Relaxed structures from a DFT study of a vacancy of O next to a vacancy of Zn in InGaZnO4 (P2/m)

They can include metastable forms and reference structures, such as a clean host or a free molecule. Learned potentials proposed many of the starting structures, and made any amorphous part.

A periodic cell (Ga24In24O95Zn23, charge +2), relaxed in HSE06:
166
Lattice="-9.4983 3.2922 -8.6329 -2.0037 -9.8765 8.6329 -7.7547 6.5843 8.6329" pbc="T T T"
O -11.414 4.87 -5.498
O -8.648 3.297 -5.358
In -7.635 1.642 -4.408
In -10.473 -0.004 -4.231
In -10.485 3.296 -4.243
O -6.678 0.004 -3.352
O -12.4 3.292 -3.294
O -9.53 -1.651 -3.164
O -9.529 1.654 -3.172
Zn -6.8 0.06 -1.387
Zn -6.717 3.313 -1.381
Zn -12.445 0.014 -1.28
Zn -12.435 3.298 -1.298
Zn -12.433 6.566 -1.326
Ga -9.554 -1.633 -1.216
Ga -9.56 1.671 -1.22
Ga -3.839 1.671 -1.248
Ga -9.55 4.945 -1.246
Ga -15.265 8.177 -1.243
O -10.454 -3.294 -1.052
O -10.456 0.022 -1.034
O -4.835 0.05 -1.019
O -10.457 3.311 -1.033
O -7.705 -1.611 -0.9
O -13.469 1.662 -0.909
O -7.726 1.696 -0.875
O -13.452 4.923 -0.898
O -3.604 -1.638 0.651
O -1.064 -0.107 0.825
O -9.531 -4.934 0.915
O -9.548 -1.645 0.924
O -3.795 1.632 0.895
O -12.548 -3.314 1.008
O -12.548 -0.009 1.038
O -9.56 1.658 0.991
O -9.555 4.936 1.025
O -15.257 8.251 0.963
O -6.766 -3.274 1.055
O -6.817 0.034 1.135
O -12.511 3.282 1.103
O -15.264 4.906 1.062
O -12.526 6.584 1.061
Ga -7.677 -4.93 1.227
Ga -13.461 -1.655 1.227
Ga -13.466 1.645 1.233
O -6.805 3.305 1.169
Ga -13.431 4.936 1.246
Zn -16.318 6.574 1.158
Zn -10.529 -6.595 1.302
Zn -10.562 -3.294 1.313
Zn -4.778 -3.317 1.268
Ga -7.702 -1.637 1.251
Zn -10.571 -0.003 1.338
Zn -4.828 0.011 1.292
Ga -7.727 1.672 1.296
Ga -1.891 -1.685 1.42
Zn -10.556 3.295 1.404
O -7.697 -4.934 3.17
O -13.456 -1.682 3.172
O -7.705 -1.66 3.19
O -13.483 1.632 3.171
O -13.376 4.941 3.231
O -13.432 8.251 3.179
O -10.615 -3.31 3.294
O -4.804 -3.281 3.254
O -1.966 -1.633 3.257
O -10.624 -0.031 3.326
O -4.834 -0.048 3.271
O -7.76 1.706 3.311
O -16.408 3.265 3.307
O -4.777 3.265 3.268
O -7.77 4.848 3.349
O -16.4 6.589 3.267
O -10.615 6.623 3.341
O -10.533 3.303 3.453
In -15.393 4.943 4.219
In -6.753 -6.567 4.286
In -9.627 -4.951 4.278
In -12.499 -3.312 4.301
In -6.748 -3.294 4.281
In -15.361 -1.666 4.316
In -9.637 -1.69 4.32
In -12.544 -0.04 4.288
In -6.757 -0.025 4.309
In -15.396 1.631 4.295
In -3.838 1.608 4.272
In -12.533 3.265 4.301
In -6.63 3.257 4.255
In -9.695 5.006 4.321
In -12.528 6.624 4.315
In -3.887 -4.927 4.367
In -3.893 -1.656 4.379
In -9.687 1.548 4.401
O -8.67 -6.599 5.281
O -14.387 -3.334 5.308
O -8.652 -3.333 5.308
O -8.638 -0.102 5.328
O -14.426 -0.017 5.313
O -14.438 3.313 5.283
O -2.915 -6.598 5.355
O -11.54 -4.934 5.447
O -5.815 -4.924 5.436
O -2.901 -3.29 5.356
O -11.564 -1.67 5.445
O -5.804 -1.663 5.444
O -11.717 1.612 5.405
O -5.779 1.629 5.393
O -5.816 -8.214 5.451
O -17.312 1.616 5.461
O -11.496 4.978 5.568
O -9.227 2.687 6.135
O -9.668 1.84 7.242
Zn -2.945 -6.554 7.341
Zn -8.71 -3.287 7.283
Zn -14.417 -0.003 7.301
Zn -8.664 0.04 7.308
Ga -11.58 1.67 7.315
Ga -5.789 1.663 7.345
Zn -14.538 3.303 7.254
Ga -5.828 -4.915 7.392
Ga -11.54 -1.648 7.384
Ga -5.818 -1.639 7.408
Ga -17.274 1.65 7.407
Ga -11.846 4.949 7.391
O -6.754 -6.564 7.601
O -12.45 -3.296 7.619
O -6.745 -3.28 7.597
O -18.146 -0.017 7.582
O -12.435 0.006 7.598
O -6.693 0.026 7.59
O -12.574 3.267 7.596
O -3.989 -8.224 7.692
O -3.983 -4.927 7.698
O -15.421 -1.645 7.7
O -9.695 -1.632 7.728
O -15.442 1.644 7.708
O -6.58 3.273 7.66
O -9.72 -4.936 7.755
O -11.408 1.671 9.422
O -5.803 -4.929 9.548
O -5.819 -1.654 9.557
O -11.542 -1.631 9.582
O -8.835 0.079 9.592
O -14.506 0.018 9.67
O -8.827 3.309 9.68
Ga -3.957 -8.257 9.838
O -8.83 -3.302 9.774
Zn -6.813 -6.577 9.908
Ga -9.727 -4.943 9.9
Ga -15.423 -1.635 9.855
Ga -9.709 -1.625 9.884
Zn -12.524 0.038 9.923
Zn -6.821 0.005 9.945
Zn -12.566 -3.27 9.95
Zn -6.834 -3.296 9.966
Ga -9.658 1.701 10.045
O -9.714 -1.652 11.859
O -12.586 0.04 11.928
O -9.706 1.646 11.91
O -6.88 -3.327 11.956
In -8.76 -3.315 12.981
In -11.641 -1.616 12.956
In -8.752 -0.017 13.029
O -10.691 -3.357 14.05
O -7.815 -4.995 14.058
Zn -10.555 -3.122 15.972

A periodic cell (Ga24In24O95Zn23, charge +1, net moment 1 μB), relaxed in HSE06:
166
Lattice="-9.4983 3.2922 -8.6329 -2.0037 -9.8765 8.6329 -7.7547 6.5843 8.6329" pbc="T T T"
O -11.421 4.882 -5.497
O -8.645 3.298 -5.356
In -7.639 1.639 -4.388
In -10.49 -0.028 -4.335
In -10.489 3.299 -4.244
O -6.661 -0.002 -3.341
O -12.405 3.307 -3.296
O -9.546 -1.652 -3.203
O -9.546 1.633 -3.199
Zn -6.795 0.04 -1.372
Zn -6.715 3.307 -1.354
Ga -9.565 -1.637 -1.261
Zn -12.444 0.009 -1.326
Ga -9.567 1.655 -1.252
Zn -12.439 3.301 -1.3
Zn -12.434 6.565 -1.339
Ga -15.275 8.182 -1.251
Ga -3.838 1.668 -1.244
Ga -9.55 4.942 -1.24
O -10.458 3.3 -1.054
O -10.463 -3.289 -1.045
O -10.465 0.011 -1.044
O -4.826 0.039 -1.021
O -7.725 -1.628 -0.928
O -13.456 1.654 -0.933
O -7.736 1.678 -0.906
O -13.451 4.93 -0.901
O -3.616 -1.636 0.657
O -1.074 -0.088 0.819
O -9.546 -4.931 0.928
O -9.556 -1.64 0.93
O -3.798 1.638 0.892
O -15.278 8.237 0.945
O -12.546 -3.305 1.025
O -12.542 -0.003 1.046
O -9.558 1.652 0.969
O -15.268 4.917 1.01
O -9.547 4.93 0.985
O -6.806 -3.271 1.052
O -6.813 0.013 1.087
O -12.511 3.284 1.086
O -6.8 3.294 1.092
O -12.527 6.58 1.08
Ga -7.699 -4.936 1.242
Ga -13.455 -1.648 1.233
Zn -16.345 6.57 1.165
Zn -10.535 -6.596 1.302
Zn -10.565 -3.287 1.316
Zn -4.826 -3.3 1.3
Ga -7.723 -1.636 1.26
Zn -10.57 -0.002 1.335
Zn -4.824 0.006 1.288
Ga -13.444 1.643 1.256
Ga -7.721 1.66 1.274
Ga -13.436 4.935 1.251
Ga -1.901 -1.673 1.415
Zn -10.551 3.291 1.378
O -7.7 -4.932 3.186
O -13.444 -1.66 3.181
O -7.711 -1.644 3.203
O -13.436 1.642 3.203
O -7.725 1.674 3.243
O -13.377 4.927 3.233
O -13.443 8.24 3.189
O -10.606 -3.297 3.304
O -4.841 -3.241 3.278
O -1.977 -1.605 3.251
O -10.612 -0.019 3.328
O -4.83 -0.041 3.264
O -16.348 3.272 3.313
O -4.815 3.278 3.286
O -7.717 4.916 3.258
O -16.366 6.585 3.26
O -10.542 3.301 3.412
O -10.602 6.592 3.354
In -6.76 -6.573 4.314
In -9.629 -4.944 4.29
In -3.864 -4.928 4.258
In -12.497 -3.302 4.296
In -6.751 -3.289 4.307
In -15.358 -1.652 4.305
In -9.631 -1.667 4.339
In -12.51 -0.02 4.327
In -6.748 -0.009 4.306
In -15.376 1.642 4.313
In -3.854 1.624 4.273
In -12.499 3.272 4.342
In -6.679 3.28 4.32
In -15.381 4.942 4.254
In -9.626 4.988 4.333
In -12.516 6.61 4.311
In -3.895 -1.645 4.392
In -9.649 1.578 4.372
O -8.677 -6.597 5.294
O -2.898 -6.575 5.314
O -14.387 -3.321 5.298
O -8.651 -3.315 5.319
O -2.896 -3.303 5.315
O -14.404 -0.004 5.32
O -8.642 -0.024 5.335
O -14.404 3.31 5.31
O -11.546 -4.931 5.443
O -5.795 -4.925 5.424
O -11.556 -1.663 5.449
O -5.768 1.618 5.405
O -17.309 1.651 5.441
O -8.628 3.286 5.354
O -5.82 -8.236 5.46
O -5.812 -1.644 5.451
O -11.568 1.641 5.456
O -11.471 4.947 5.581
Zn -2.941 -6.536 7.292
Zn -8.7 -3.29 7.306
Zn -14.439 -0.015 7.314
Zn -8.695 0.041 7.332
Zn -14.528 3.287 7.285
Ga -5.811 -4.919 7.373
Ga -11.545 -1.654 7.401
Ga -5.809 -1.634 7.412
Ga -11.555 1.614 7.409
Ga -17.282 1.663 7.379
Ga -5.798 1.656 7.364
Ga -11.854 4.926 7.398
O -6.741 -6.561 7.582
O -12.462 -3.302 7.609
O -6.723 -3.283 7.593
O -18.145 -0.004 7.585
O -12.477 -0.026 7.597
O -6.703 0.014 7.598
O -12.566 3.241 7.609
O -6.625 3.276 7.604
O -3.985 -8.195 7.687
O -9.72 -4.937 7.729
O -3.972 -4.923 7.706
O -15.434 -1.662 7.707
O -9.705 -1.655 7.721
O -15.459 1.635 7.709
O -9.768 1.583 7.761
O -5.797 -4.938 9.557
O -11.544 -1.652 9.585
O -5.784 -1.655 9.565
O -11.586 1.657 9.597
O -8.801 -3.308 9.724
O -14.547 0.005 9.682
O -8.786 -0.017 9.726
Ga -9.702 1.667 9.749
O -8.824 3.341 9.701
Ga -3.959 -8.241 9.839
Zn -6.82 -6.573 9.93
Ga -9.711 -4.942 9.901
Ga -15.445 -1.649 9.865
Ga -9.702 -1.65 9.888
Zn -6.812 -0.003 9.949
Zn -12.563 -3.288 9.966
Zn -6.816 -3.293 9.959
Zn -12.568 -0.006 9.959
O -9.706 1.652 11.79
O -6.851 -3.3 11.948
O -9.726 -1.687 11.861
O -12.617 -0.008 11.955
In -8.762 0.006 12.907
In -8.74 -3.296 12.973
In -11.635 -1.63 12.978
O -7.782 -4.947 14.06
O -10.67 -3.322 14.055
Zn -10.553 -3.099 15.973

A periodic cell (Ga24In24O95Zn23), relaxed in HSE06:
166
Lattice="-9.4983 3.2922 -8.6329 -2.0037 -9.8765 8.6329 -7.7547 6.5843 8.6329" pbc="T T T"
O -11.428 4.889 -5.492
O -8.645 3.309 -5.342
In -7.632 1.639 -4.381
In -10.488 -0.025 -4.33
In -10.492 3.306 -4.232
O -6.655 -0.009 -3.337
O -12.414 3.314 -3.296
O -9.547 -1.657 -3.206
O -9.547 1.635 -3.199
Zn -6.788 0.026 -1.367
Ga -9.57 -1.638 -1.266
Zn -12.442 0.003 -1.329
Zn -12.443 3.3 -1.295
Zn -6.711 3.307 -1.339
Zn -12.435 6.569 -1.333
Ga -9.566 1.653 -1.242
Ga -3.833 1.667 -1.24
Ga -9.55 4.947 -1.226
Ga -15.265 8.188 -1.249
O -10.468 0.005 -1.061
O -10.461 3.301 -1.073
O -10.465 -3.29 -1.042
O -4.814 0.037 -1.013
O -7.733 -1.643 -0.933
O -13.459 1.644 -0.948
O -7.729 1.668 -0.927
O -13.449 4.934 -0.899
O -3.607 -1.638 0.659
O -1.072 -0.088 0.829
O -9.544 -4.919 0.94
O -9.561 -1.627 0.933
O -3.8 1.648 0.901
O -9.551 1.653 0.926
O -9.539 4.927 0.94
O -12.544 -3.304 1.031
O -12.535 -0.004 1.047
O -6.802 -0.006 1.045
O -6.798 3.296 1.038
O -15.265 4.903 1.044
O -15.266 8.252 0.987
O -6.811 -3.276 1.057
O -12.528 3.277 1.052
O -12.517 6.577 1.087
Ga -13.454 -1.648 1.238
Zn -16.33 6.571 1.159
Zn -10.531 -6.588 1.314
Ga -7.7 -4.938 1.256
Zn -10.564 -3.278 1.327
Zn -4.829 -3.301 1.3
Ga -7.725 -1.639 1.255
Zn -4.819 0.004 1.282
Ga -13.447 1.64 1.253
Ga -7.709 1.651 1.263
Ga -13.436 4.933 1.252
Ga -1.894 -1.677 1.42
Zn -10.562 0.017 1.366
Zn -10.558 3.29 1.37
O -7.701 -4.934 3.198
O -13.446 -1.654 3.184
O -7.711 -1.646 3.194
O -13.454 1.635 3.195
O -7.69 1.633 3.187
O -13.39 4.932 3.23
O -7.68 4.969 3.198
O -13.425 8.229 3.207
O -10.605 -3.279 3.313
O -4.843 -3.24 3.28
O -1.976 -1.602 3.256
O -10.593 0.032 3.349
O -4.824 -0.044 3.255
O -16.35 3.265 3.318
O -10.632 3.3 3.347
O -4.866 3.283 3.313
O -16.366 6.59 3.266
O -10.577 6.542 3.377
In -3.864 -4.936 4.249
In -15.38 4.942 4.244
In -6.755 -6.581 4.325
In -9.631 -4.932 4.308
In -12.5 -3.293 4.304
In -6.753 -3.284 4.309
In -15.375 -1.655 4.307
In -9.629 -1.633 4.34
In -12.499 -0.003 4.325
In -6.752 0.001 4.286
In -15.378 1.637 4.318
In -3.876 1.635 4.275
In -12.505 3.271 4.325
In -12.495 6.586 4.324
In -3.896 -1.643 4.393
In -9.609 1.675 4.415
In -6.767 3.286 4.377
In -9.583 4.899 4.365
O -8.674 -6.595 5.299
O -2.9 -6.583 5.314
O -14.394 -3.316 5.299
O -8.652 -3.295 5.32
O -2.9 -3.307 5.311
O -14.402 -0.007 5.32
O -8.631 -0.012 5.333
O -14.405 3.307 5.309
O -8.634 3.302 5.303
O -11.551 -4.921 5.445
O -5.789 -4.925 5.42
O -11.559 -1.649 5.448
O -5.815 -1.638 5.444
O -17.311 1.647 5.446
O -5.77 1.609 5.414
O -5.811 -8.245 5.466
O -11.585 1.649 5.47
O -11.491 4.939 5.589
Zn -2.942 -6.542 7.29
Zn -8.699 -3.275 7.312
Zn -14.439 -0.016 7.311
Zn -8.691 0.057 7.316
Zn -14.528 3.279 7.28
Ga -5.808 -4.923 7.369
Ga -11.549 -1.65 7.401
Ga -5.809 -1.634 7.404
Ga -11.562 1.614 7.404
Ga -17.284 1.662 7.381
Ga -5.794 1.654 7.355
Ga -11.848 4.919 7.4
O -6.73 -6.562 7.567
O -12.465 -3.293 7.594
O -6.715 -3.287 7.579
O -18.141 -0.002 7.613
O -12.484 -0.025 7.616
O -6.701 0.015 7.609
O -12.572 3.237 7.638
O -3.981 -8.201 7.699
O -9.715 -4.927 7.701
O -3.97 -4.927 7.71
O -15.426 -1.656 7.724
O -9.711 -1.637 7.713
O -15.461 1.63 7.712
O -6.562 3.279 7.667
O -9.791 1.558 7.793
O -5.798 -4.945 9.562
O -11.544 -1.665 9.592
O -5.783 -1.662 9.555
O -11.592 1.653 9.635
O -8.787 -3.29 9.674
O -14.546 0.007 9.7
O -8.781 -0.017 9.743
O -8.819 3.335 9.714
Ga -3.959 -8.241 9.845
Ga -9.706 1.662 9.756
Ga -9.698 -4.931 9.895
Ga -15.436 -1.652 9.882
Ga -9.698 -1.645 9.881
Zn -6.81 -0.01 9.95
Zn -6.833 -6.572 9.965
Zn -12.553 -3.305 10.001
Zn -6.814 -3.295 9.958
Zn -12.566 -0.015 9.964
O -9.704 1.652 11.799
O -6.848 -3.296 11.944
O -9.721 -1.683 11.854
O -12.614 -0.028 11.963
In -8.763 0.001 12.905
In -8.744 -3.301 12.962
In -11.628 -1.66 12.979
O -7.778 -4.93 14.077
O -10.657 -3.317 14.058
Zn -10.549 -3.11 15.969

A periodic cell (Ga24In24O95Zn23, charge +2), relaxed in DD-r2SCAN (24.7% exact exchange):
166
Lattice="-9.4467 3.2725 -8.5453 -1.9887 -9.8174 8.5453 -7.7065 6.545 8.5453" pbc="T T T"
O -11.351 4.836 -5.444
O -8.605 3.275 -5.309
In -7.593 1.63 -4.369
In -10.415 -0.006 -4.188
In -10.427 3.274 -4.195
O -6.641 -0.001 -3.323
O -12.332 3.27 -3.255
O -9.473 -1.644 -3.134
O -9.472 1.64 -3.137
Zn -6.759 0.058 -1.372
Zn -6.677 3.291 -1.358
Zn -12.374 0.007 -1.26
Zn -12.364 3.274 -1.275
Zn -12.361 6.526 -1.307
Ga -9.499 -1.629 -1.203
Ga -9.506 1.656 -1.202
Ga -3.82 1.658 -1.237
Ga -9.496 4.914 -1.222
Ga -15.181 8.13 -1.227
O -10.395 -3.279 -1.046
O -10.396 0.016 -1.023
O -4.807 0.048 -1.015
O -10.397 3.287 -1.02
O -7.659 -1.605 -0.896
O -13.397 1.647 -0.907
O -7.682 1.682 -0.868
O -13.377 4.892 -0.892
O -3.58 -1.629 0.639
O -1.061 -0.107 0.812
O -9.474 -4.907 0.903
O -9.49 -1.643 0.91
O -3.773 1.617 0.888
O -15.168 8.2 0.95
O -12.476 -3.3 0.992
O -6.724 -3.258 1.037
O -12.478 -0.014 1.018
O -9.503 1.642 0.977
O -15.178 4.876 1.036
O -9.497 4.905 1.003
O -12.454 6.543 1.041
O -6.776 0.03 1.117
O -12.442 3.258 1.079
O -6.765 3.282 1.142
Zn -16.229 6.536 1.142
Ga -7.63 -4.903 1.204
Zn -4.748 -3.297 1.244
Ga -13.384 -1.652 1.207
Ga -7.654 -1.631 1.227
Ga -13.389 1.63 1.21
Ga -13.353 4.905 1.22
Zn -10.473 -6.557 1.278
Zn -10.503 -3.279 1.291
Zn -10.513 -0.011 1.306
Zn -4.8 0.004 1.27
Ga -7.678 1.659 1.273
Ga -1.88 -1.673 1.402
Zn -10.498 3.273 1.37
O -7.652 -4.909 3.131
O -13.379 -1.678 3.134
O -13.403 1.617 3.131
O -13.352 8.199 3.137
O -4.773 -3.265 3.215
O -7.661 -1.653 3.151
O -1.955 -1.625 3.226
O -4.805 -0.055 3.234
O -4.76 3.24 3.237
O -13.3 4.908 3.183
O -16.307 6.548 3.222
O -10.554 -3.296 3.255
O -10.565 -0.042 3.277
O -7.712 1.693 3.267
O -16.314 3.243 3.261
O -7.724 4.812 3.306
O -10.549 6.574 3.297
O -10.475 3.279 3.398
In -6.712 -6.532 4.239
In -9.571 -4.926 4.234
In -6.708 -3.278 4.231
In -12.47 -0.044 4.24
In -15.307 1.617 4.245
In -3.819 1.595 4.229
In -12.459 3.243 4.248
In -6.601 3.232 4.233
In -15.303 4.91 4.166
In -3.863 -4.902 4.323
In -12.427 -3.297 4.257
In -15.274 -1.66 4.27
In -9.581 -1.684 4.273
In -3.87 -1.649 4.34
In -6.718 -0.028 4.261
In -9.632 1.533 4.33
In -9.635 4.961 4.278
In -12.453 6.58 4.26
O -8.618 -6.565 5.228
O -14.353 3.291 5.225
O -2.897 -6.565 5.299
O -14.305 -3.317 5.256
O -8.6 -3.316 5.254
O -2.883 -3.275 5.306
O -8.592 -0.096 5.271
O -14.341 -0.019 5.258
O -11.637 1.6 5.343
O -5.746 1.609 5.345
O -5.78 -8.169 5.389
O -11.472 -4.907 5.397
O -5.781 -4.898 5.379
O -11.497 -1.662 5.389
O -5.775 -1.659 5.389
O -17.21 1.603 5.402
O -11.433 4.944 5.501
O -9.16 2.7 6.035
Zn -8.657 -3.269 7.215
Zn -14.326 -0.003 7.231
Zn -8.615 0.053 7.235
Ga -11.501 1.666 7.238
O -9.597 1.86 7.153
Zn -14.448 3.28 7.181
Zn -2.925 -6.521 7.269
Ga -5.796 -4.892 7.319
Ga -11.472 -1.638 7.313
Ga -5.788 -1.635 7.334
Ga -17.174 1.637 7.331
Ga -5.758 1.648 7.284
Ga -11.776 4.918 7.311
O -6.712 -6.53 7.52
O -12.375 -3.276 7.542
O -6.705 -3.266 7.523
O -18.042 -0.017 7.506
O -12.353 0.011 7.515
O -6.656 0.019 7.515
O -12.497 3.246 7.511
O -3.968 -8.179 7.607
O -3.961 -4.905 7.614
O -15.332 -1.634 7.616
O -9.636 -1.619 7.643
O -15.352 1.633 7.624
O -6.545 3.254 7.571
O -9.661 -4.908 7.672
O -11.329 1.665 9.313
O -5.767 -4.908 9.451
O -11.47 -1.62 9.48
O -5.783 -1.647 9.459
O -8.783 0.084 9.48
O -14.415 0.017 9.562
O -8.774 3.293 9.575
Ga -3.931 -8.212 9.733
O -8.778 -3.283 9.668
Ga -15.327 -1.626 9.742
Zn -6.774 -6.544 9.806
Ga -9.664 -4.917 9.798
Zn -12.49 -3.251 9.838
Zn -6.794 -3.282 9.85
Ga -9.646 -1.614 9.77
Zn -12.445 0.043 9.808
Zn -6.784 0.002 9.828
Ga -9.593 1.695 9.933
O -9.651 -1.642 11.728
O -6.836 -3.311 11.826
O -12.507 0.039 11.797
O -9.644 1.635 11.784
In -8.706 -3.298 12.84
In -11.569 -1.612 12.816
In -8.697 -0.019 12.894
O -7.767 -4.962 13.917
O -10.624 -3.342 13.903
Zn -10.493 -3.111 15.811

A periodic cell (Ga24In24O95Zn23, charge +1, net moment 1 μB), relaxed in DD-r2SCAN (24.7% exact exchange):
166
Lattice="-9.4467 3.2725 -8.5453 -1.9887 -9.8174 8.5453 -7.7065 6.545 8.5453" pbc="T T T"
O -11.356 4.851 -5.441
O -8.602 3.28 -5.304
In -10.431 -0.025 -4.289
In -7.597 1.63 -4.347
In -10.43 3.28 -4.192
O -6.625 -0.002 -3.308
O -12.335 3.289 -3.252
O -9.49 -1.642 -3.169
O -9.49 1.622 -3.161
Zn -6.754 0.042 -1.353
Zn -12.37 0.007 -1.302
Zn -12.367 3.282 -1.272
Zn -6.675 3.287 -1.332
Zn -12.364 6.528 -1.316
Ga -9.512 -1.628 -1.243
Ga -9.513 1.645 -1.229
Ga -3.818 1.659 -1.229
Ga -9.497 4.915 -1.218
Ga -15.193 8.135 -1.232
O -10.404 -3.269 -1.033
O -10.404 0.01 -1.029
O -4.798 0.04 -1.014
O -10.396 3.281 -1.038
O -7.681 -1.616 -0.919
O -13.382 1.643 -0.927
O -7.691 1.669 -0.894
O -13.379 4.902 -0.893
O -3.593 -1.622 0.648
O -1.07 -0.086 0.809
O -9.489 -4.902 0.918
O -9.499 -1.631 0.918
O -3.774 1.626 0.885
O -15.19 8.191 0.936
O -12.474 -3.287 1.011
O -6.764 -3.251 1.036
O -12.47 -0.004 1.029
O -9.501 1.641 0.958
O -15.18 4.889 0.999
O -9.491 4.902 0.976
O -6.771 0.014 1.075
O -12.44 3.264 1.066
O -6.759 3.274 1.077
Zn -16.255 6.533 1.146
O -12.458 6.543 1.061
Ga -7.652 -4.905 1.222
Ga -13.375 -1.639 1.214
Ga -7.675 -1.625 1.238
Ga -13.365 1.633 1.234
Ga -13.358 4.907 1.229
Zn -10.479 -6.554 1.28
Zn -10.505 -3.268 1.294
Zn -4.796 -3.273 1.279
Zn -10.511 -0.003 1.311
Zn -4.796 0.003 1.27
Ga -7.673 1.651 1.257
Ga -1.89 -1.659 1.401
Zn -10.492 3.271 1.355
O -7.655 -4.902 3.149
O -13.365 -1.65 3.145
O -4.81 -3.217 3.241
O -7.665 -1.634 3.166
O -1.966 -1.592 3.222
O -4.8 -0.042 3.23
O -13.357 1.632 3.165
O -7.682 1.669 3.21
O -4.784 3.258 3.249
O -13.297 4.899 3.191
O -7.671 4.881 3.222
O -16.273 6.547 3.22
O -13.365 8.194 3.151
O -10.544 -3.277 3.266
O -10.551 -0.022 3.288
O -16.253 3.252 3.272
O -10.543 6.56 3.307
O -10.478 3.278 3.371
In -9.573 -4.914 4.245
In -3.841 -4.897 4.212
In -3.83 1.614 4.232
In -15.291 4.913 4.203
In -6.72 -6.532 4.268
In -12.423 -3.282 4.253
In -6.71 -3.269 4.261
In -9.574 -1.658 4.294
In -15.268 -1.641 4.262
In -12.438 -0.02 4.282
In -6.708 -0.008 4.26
In -15.286 1.633 4.267
In -9.595 1.566 4.326
In -12.424 3.253 4.292
In -6.635 3.26 4.277
In -9.574 4.964 4.27
In -12.443 6.572 4.262
In -3.871 -1.635 4.357
O -8.626 -6.558 5.243
O -14.302 -3.3 5.249
O -2.879 -6.533 5.26
O -8.599 -3.296 5.268
O -2.876 -3.286 5.267
O -14.32 -0.002 5.269
O -8.59 -0.025 5.282
O -14.318 3.293 5.255
O -8.579 3.27 5.31
O -5.786 -8.185 5.402
O -11.476 -4.898 5.394
O -5.759 -4.894 5.371
O -11.489 -1.652 5.396
O -5.78 -1.635 5.399
O -17.209 1.643 5.386
O -11.502 1.631 5.4
O -5.734 1.607 5.354
O -11.402 4.921 5.516
Zn -2.92 -6.498 7.224
Zn -8.645 -3.27 7.24
Zn -14.352 -0.012 7.247
Zn -14.44 3.269 7.215
Ga -5.777 -4.89 7.303
Ga -11.478 -1.641 7.331
Ga -5.776 -1.625 7.342
Zn -8.64 0.042 7.263
Ga -11.487 1.61 7.336
Ga -5.767 1.647 7.297
Ga -17.183 1.653 7.308
Ga -11.781 4.9 7.32
O -6.699 -6.522 7.507
O -12.387 -3.28 7.537
O -6.682 -3.265 7.519
O -18.041 -0.002 7.508
O -12.401 -0.021 7.522
O -6.662 0.013 7.525
O -12.489 3.226 7.528
O -6.587 3.258 7.525
O -3.962 -8.147 7.602
O -3.948 -4.895 7.627
O -15.346 -1.649 7.626
O -9.646 -1.643 7.639
O -15.369 1.628 7.628
O -9.662 -4.907 7.652
O -9.708 1.581 7.671
O -5.759 -4.909 9.461
O -11.471 -1.638 9.484
O -5.746 -1.645 9.467
O -11.512 1.653 9.497
O -8.748 -3.286 9.621
O -14.459 0.007 9.577
O -8.734 -0.013 9.621
Ga -9.639 1.662 9.646
O -8.773 3.326 9.6
Ga -3.931 -8.192 9.736
Zn -6.778 -6.536 9.821
Ga -9.648 -4.912 9.794
Zn -12.49 -3.264 9.849
Zn -6.775 -3.273 9.848
Ga -15.352 -1.637 9.757
Ga -9.64 -1.637 9.78
Zn -12.493 -0.001 9.846
Zn -6.772 -0.002 9.836
O -9.665 -1.676 11.735
O -9.645 1.645 11.665
O -6.808 -3.281 11.822
O -12.54 -0.005 11.826
In -8.686 -3.276 12.84
In -11.564 -1.617 12.843
In -8.706 0.007 12.772
O -7.733 -4.916 13.919
O -10.607 -3.303 13.909
Zn -10.492 -3.087 15.813
